Relaxed crystal structures

CaBe2Al2N4 (P4/m), relaxed in r2SCAN:
{"group": "P4/m", "cell": {"a": 7.511, "c": 3.069}, "sites": [["Ca", "1a", 0, 0, 0], ["Ca", "1d", 0.5, 0.5, 0.5], ["Al", "4j", 0.1752, 0.3658, 0], ["Be", "4k", 0.3023, 0.141, 0.5], ["N", "4j", 0.3948, 0.2326, 0], ["N", "4k", 0.0829, 0.2634, 0.5]]}

CaAl2SiN4 (P3121), relaxed in r2SCAN:
{"group": "P3_121", "cell": {"a": 5.022, "c": 12.244}, "sites": [["Ca", "3a", 0.4316, 0, "1/3"], ["Si", "3b", 0.2715, 0, "5/6"], ["Al", "6c", 0.925, 0.3539, 0.9124], ["N", "6c", 0.5115, 0.0485, 0.9445], ["N", "6c", 0.2247, 0.3229, 0.8297]]}

CaAl3SiN5 (P21), relaxed in r2SCAN:
{"group": "P2_1", "cell": {"a": 5.528, "b": 5.038, "c": 8.53, "beta": 109.23}, "sites": [["Ca", "2a", 0.3128, 0.99, 0.0038], ["Al", "2a", 0.9497, 0.0198, 0.2114], ["Si", "2a", 0.7364, 0.0241, 0.7851], ["Al", "2a", 0.5393, 0.0136, 0.4129], ["Al", "2a", 0.1232, 0.0187, 0.5909], ["N", "2a", 0.2662, 0.4704, 0.0131], ["N", "2a", 0.9924, 0.3878, 0.2435], ["N", "2a", 0.7311, 0.3636, 0.7498], ["N", "2a", 0.531, 0.3969, 0.3859], ["N", "2a", 0.1447, 0.3976, 0.6045]]}

CaMgAlPN4 (P31), relaxed in r2SCAN:
{"group": "P3_1", "cell": {"a": 5.052, "c": 12.399}, "sites": [["Ca", "3a", 0.4407, 0.0011, 0.3333], ["P", "3a", 0.2594, -0.0094, 0.8316], ["Al", "3a", 0.9166, 0.3304, 0.9117], ["Mg", "3a", 0.583, 0.6685, 0.7559], ["N", "3a", 0.4995, 0.038, 0.931], ["N", "3a", 0.4197, 0.9629, 0.7198], ["N", "3a", 0.1976, 0.2833, 0.8284], ["N", "3a", 0.9256, 0.6731, 0.8459]]}

CaBeAlPN4 (P31), relaxed in r2SCAN:
{"group": "P3_1", "cell": {"a": 4.854, "c": 11.866}, "sites": [["Ca", "3a", 0.4213, -0.0131, 0.3333], ["P", "3a", 0.272, -0.0014, 0.8339], ["Al", "3a", 0.9213, 0.3459, 0.9124], ["Be", "3a", 0.5749, 0.6451, 0.7532], ["N", "3a", 0.4935, 0.04, 0.9462], ["N", "3a", 0.4664, 0.9544, 0.7273], ["N", "3a", 0.2362, 0.3198, 0.827], ["N", "3a", 0.9077, 0.687, 0.8368]]}

CaGaAlSiN4 (P31), relaxed in r2SCAN:
{"group": "P3_1", "cell": {"a": 5.054, "c": 12.333}, "sites": [["Ca", "3a", 0.4317, -0.0012, 0.3333], ["Si", "3a", 0.2703, 0.9995, 0.8332], ["Al", "3a", 0.9228, 0.3497, 0.9121], ["Ga", "3a", 0.5751, 0.6517, 0.7545], ["N", "3a", 0.5137, 0.0453, 0.9413], ["N", "3a", 0.4596, 0.9595, 0.7211], ["N", "3a", 0.216, 0.3141, 0.83], ["N", "3a", 0.9069, 0.6751, 0.8397]]}

CaAl2SiC3 (P63mc), relaxed in r2SCAN:
{"group": "P6_3mc", "cell": {"a": 3.346, "c": 17.388}, "sites": [["Ca", "2a", 0, 0, 0], ["Si", "2b", "1/3", "2/3", 0.1417], ["Al", "2b", "1/3", "2/3", 0.7653], ["Al", "2b", "1/3", "2/3", 0.3689], ["C", "2b", "1/3", "2/3", 0.6052], ["C", "2b", "1/3", "2/3", 0.2483], ["C", "2b", "1/3", "2/3", 0.8972]]}

CaMgAlPN4 (I-4), relaxed in r2SCAN:
{"group": "I-4", "cell": {"a": 5.058, "c": 7.025}, "sites": [["P", "2a", 0, 0, 0], ["Ca", "2b", 0, 0, 0.5], ["Al", "2c", 0, 0.5, 0.25], ["Mg", "2d", 0, 0.5, 0.75], ["N", "8g", 0.1716, 0.2108, 0.1317]]}

CaMgAlPN4 (Pc), relaxed in r2SCAN:
{"group": "Pn", "cell": {"a": 6.718, "b": 5.477, "c": 5.147, "beta": 90.15}, "sites": [["P", "2a", 0, 0.8239, 0], ["Al", "2a", 0.2499, 0.3065, 0.9972], ["Ca", "2a", 0.7549, 0.3234, 0.9784], ["Mg", "2a", 0.5002, 0.8471, 0.9916], ["N", "2a", 0.2043, 0.6482, 0.9428], ["N", "2a", 0.7931, 0.7289, 0.8559], ["N", "2a", 0.0405, 0.1048, 0.896], ["N", "2a", 0.4633, 0.1803, 0.8154]]}
